Relaxed surfaces of MgTi2Se3 (P63/mmc)

Miller indices refer to the conventional cell with roughly a = 3.7 Å, c = 19.0 Å. A slab's termination, or an adsorbate's site, needn't be the most stable one. Unless it was free, the lattice is the bulk crystal's, which may come from another functional.

A (10-10) slab (8 Mg, 24 Se and 16 Ti atoms, net moment 2.9 μB), relaxed in r2SCAN with the first 24 atoms held:
48
Lattice="3.7514 0 0 0 19.1424 0 0 0 31.0008" pbc="T T F"
Ti 0 3.241 12.765
Ti 0 6.33 12.765
Se 0 11.183 12.778
Se 0 17.531 12.778
Mg 1.876 0 13.87
Se 1.876 4.786 13.87
Mg 1.876 9.571 13.87
Se 1.876 14.357 13.87
Se 0 1.612 14.963
Se 0 7.96 14.963
Ti 0 12.812 14.976
Ti 0 15.902 14.976
Ti 1.876 3.241 16.025
Ti 1.876 6.33 16.025
Se 1.876 11.183 16.038
Se 1.876 17.531 16.038
Mg 0 0 17.13
Se 0 4.786 17.131
Mg 0 9.571 17.13
Se 0 14.357 17.13
Se 1.876 1.612 18.223
Se 1.876 7.96 18.223
Ti 1.876 12.812 18.236
Ti 1.876 15.902 18.236
Se 1.876 14.357 7.641
Ti 0 12.889 8.846
Ti 0 15.825 8.846
Se 1.876 11.066 9.405
Se 1.876 17.647 9.405
Mg 0 9.604 10.7
Mg 0 19.11 10.7
Se 0 14.357 10.856
Se 1.876 1.687 11.568
Se 1.876 7.884 11.568
Ti 1.876 12.725 11.625
Ti 1.876 15.989 11.625
Ti 0 3.154 19.376
Ti 0 6.417 19.376
Se 0 11.259 19.432
Se 0 17.455 19.432
Se 1.876 4.786 20.144
Mg 1.876 0.033 20.301
Mg 1.876 9.538 20.301
Se 0 1.495 21.596
Se 0 8.076 21.596
Ti 1.876 3.317 22.155
Ti 1.876 6.254 22.155
Se 0 4.786 23.36

A (10-14) slab (12 Mg, 36 Se and 24 Ti atoms, net moment 0.7 μB), relaxed in r2SCAN with the first 28 atoms held:
72
Lattice="3.7514 0 0 0 23.1622 0 0 0 29.9934" pbc="T T F"
Se 1.876 19.64 11.839
Ti 0 13.787 11.866
Ti 1.876 22.224 12.739
Se 0 16.371 12.765
Se 1.876 1.551 13.649
Mg 0 7.342 13.65
Se 1.876 9.289 13.645
Ti 0 11.233 13.605
Se 1.876 13.132 13.65
Mg 0 18.923 13.65
Ti 0 3.45 13.694
Se 1.876 5.395 13.654
Se 0 21.475 14.534
Ti 1.876 15.622 14.56
Ti 0 0.897 15.433
Se 1.876 18.206 15.46
Se 0 3.387 16.344
Se 0 7.231 16.348
Mg 1.876 9.177 16.344
Se 0 11.124 16.339
Ti 1.876 13.069 16.3
Se 0 14.968 16.344
Mg 1.876 20.758 16.344
Ti 1.876 5.286 16.388
Se 1.876 0.149 17.228
Ti 0 17.458 17.255
Ti 1.876 2.733 18.127
Se 0 20.042 18.154
Se 0 12.573 7.274
Se 1.876 1.93 8.07
Se 1.876 5.706 8.126
Se 1.876 9.353 8.141
Mg 0 3.816 8.383
Mg 0 14.79 8.372
Ti 0 7.654 8.486
Se 1.876 21.458 8.484
Ti 0 0.211 8.74
Se 0 17.359 8.781
Ti 1.876 11.809 8.888
Ti 1.876 19.047 9.233
Se 1.876 14.319 10.094
Ti 0 20.868 10.357
Ti 1.876 1.745 10.84
Ti 1.876 9.4 10.788
Mg 1.876 5.573 10.853
Se 0 11.268 10.878
Mg 1.876 16.779 10.939
Se 0 3.675 10.996
Se 0 7.487 11.034
Se 0 0.032 11.218
Se 1.876 16.487 18.775
Se 1.876 9.032 18.96
Se 1.876 12.844 18.998
Se 1.876 5.251 19.115
Mg 0 10.946 19.14
Mg 0 22.902 19.054
Ti 0 7.119 19.205
Ti 0 14.775 19.154
Ti 1.876 18.814 19.636
Se 0 2.2 19.899
Ti 0 20.634 20.76
Ti 0 4.71 21.106
Se 1.876 22.323 21.212
Ti 1.876 16.309 21.253
Ti 1.876 8.865 21.507
Se 0 18.223 21.509
Mg 1.876 1.73 21.622
Mg 1.876 12.703 21.61
Se 0 7.167 21.853
Se 0 10.813 21.868
Se 0 14.589 21.924
Se 1.876 3.947 22.72

A (10-11) slab (16 Mg, 48 Se and 32 Ti atoms), relaxed in r2SCAN with the first 38 atoms held:
96
Lattice="7.5224 0 0 1.8708 19.4166 0 0 0 29.1257" pbc="T T F"
Se 3.781 3.629 12.158
Se 7.542 3.629 12.158
Se 1.902 10.117 12.164
Se 5.663 10.117 12.164
Se 1.899 0.319 12.693
Se 5.66 0.319 12.693
Mg 3.781 8.347 12.96
Mg 7.542 8.347 12.96
Se 1.902 16.375 13.227
Se 5.663 16.375 13.227
Se 1.899 6.577 13.756
Se 5.66 6.577 13.756
Se 3.781 13.065 13.761
Se 7.542 13.065 13.761
Ti 3.804 1.741 14.046
Ti 7.565 1.741 14.046
Ti 3.804 4.787 14.564
Ti 7.565 4.787 14.564
Ti 1.887 11.362 14.562
Ti 5.648 11.362 14.562
Mg 3.781 17.783 14.563
Mg 7.542 17.783 14.563
Ti 1.887 14.408 15.079
Ti 5.648 14.408 15.079
Se 1.91 3.084 15.364
Se 5.671 3.084 15.364
Se 3.792 9.572 15.37
Se 7.553 9.572 15.37
Se 1.899 19.191 15.899
Se 5.66 19.191 15.899
Mg 1.91 7.802 16.166
Mg 5.671 7.802 16.166
Se 3.792 15.831 16.433
Se 7.553 15.831 16.433
Se 3.789 6.033 16.962
Se 7.55 6.033 16.962
Se 1.91 12.52 16.967
Se 5.671 12.52 16.967
Se 3.774 14.032 7.543
Se 7.535 14.032 7.543
Mg 3.758 19.055 8.129
Mg 7.52 19.055 8.129
Ti 1.937 12.439 8.516
Ti 5.698 12.439 8.516
Se 3.799 10.555 8.82
Se 7.56 10.555 8.82
Ti 1.917 15.285 8.909
Ti 5.678 15.285 8.909
Se 3.767 1.037 9.418
Se 7.528 1.037 9.418
Mg 1.898 8.892 9.857
Mg 5.659 8.892 9.857
Se 3.792 16.95 9.908
Se 7.553 16.95 9.908
Se 3.773 7.067 10.427
Se 7.534 7.067 10.427
Se 1.876 13.569 10.772
Se 5.638 13.569 10.772
Ti 1.879 2.204 10.96
Ti 5.64 2.204 10.96
Ti 3.754 11.833 11.241
Ti 7.515 11.833 11.241
Mg 1.896 18.413 11.263
Mg 5.657 18.413 11.263
Ti 1.887 5.401 11.472
Ti 5.648 5.401 11.472
Ti 3.759 15.01 11.86
Ti 7.52 15.01 11.86
Ti 1.936 1.096 17.283
Ti 5.697 1.096 17.283
Ti 3.809 10.773 17.66
Ti 7.57 10.773 17.66
Ti 1.936 4.316 17.878
Ti 5.697 4.316 17.878
Ti 3.809 13.977 18.171
Ti 7.57 13.977 18.171
Mg 1.891 16.994 18.172
Mg 5.652 16.994 18.172
Se 3.813 2.58 18.32
Se 7.574 2.58 18.32
Se 1.915 9.09 18.69
Se 5.677 9.09 18.69
Se 3.76 18.628 19.211
Se 7.521 18.628 19.211
Mg 3.791 7.266 19.269
Mg 7.553 7.266 19.269
Se 1.902 14.859 19.66
Se 5.664 14.859 19.66
Ti 3.757 0.845 20.139
Ti 7.519 0.845 20.139
Se 1.892 5.595 20.295
Se 5.654 5.595 20.295
Ti 3.754 3.709 20.572
Ti 7.516 3.709 20.572
Se 1.912 2.103 21.532
Se 5.673 2.103 21.532

A (10-12) slab (8 Mg, 24 Se and 16 Ti atoms, net moment 0.3 μB), relaxed in r2SCAN with the first 18 atoms held:
48
Lattice="3.7514 0 0 0 20.2224 0 0 0 27.0652" pbc="T T F"
Se 1.876 2.327 11.475
Mg 0 4.205 11.99
Ti 0 10.892 11.988
Mg 1.876 14.316 11.99
Ti 0 17.74 11.991
Se 1.876 6.082 12.504
Ti 0 7.967 12.984
Se 1.876 9.786 13.533
Se 0 13.142 13.543
Se 1.876 16.54 13.522
Se 0 19.897 13.533
Ti 1.876 1.493 14.081
Se 0 3.378 14.561
Mg 1.876 5.256 15.076
Ti 1.876 11.943 15.074
Mg 0 15.367 15.076
Ti 1.876 18.791 15.077
Se 0 7.133 15.59
Se 1.876 14.439 7.347
Se 0 17.842 7.334
Ti 1.876 19.508 8.098
Se 0 1.225 8.203
Mg 0 13.477 8.741
Ti 1.876 16.553 8.722
Mg 1.876 2.985 8.96
Se 0 8.458 9.191
Se 0 4.85 9.348
Ti 1.876 6.739 9.888
Se 1.876 11.876 10.372
Se 0 15.52 10.472
Se 1.876 18.796 10.493
Ti 0 0.448 10.853
Ti 1.876 9.167 10.925
Ti 0 0.293 16.14
Ti 1.876 9.012 16.212
Se 0 10.886 16.572
Se 1.876 14.162 16.593
Se 0 17.807 16.693
Ti 0 2.722 17.177
Se 1.876 4.611 17.717
Se 1.876 1.002 17.875
Mg 0 6.475 18.106
Ti 0 13.13 18.344
Mg 1.876 16.206 18.324
Se 1.876 8.235 18.862
Ti 0 10.175 18.967
Se 1.876 11.841 19.731
Se 0 15.244 19.718
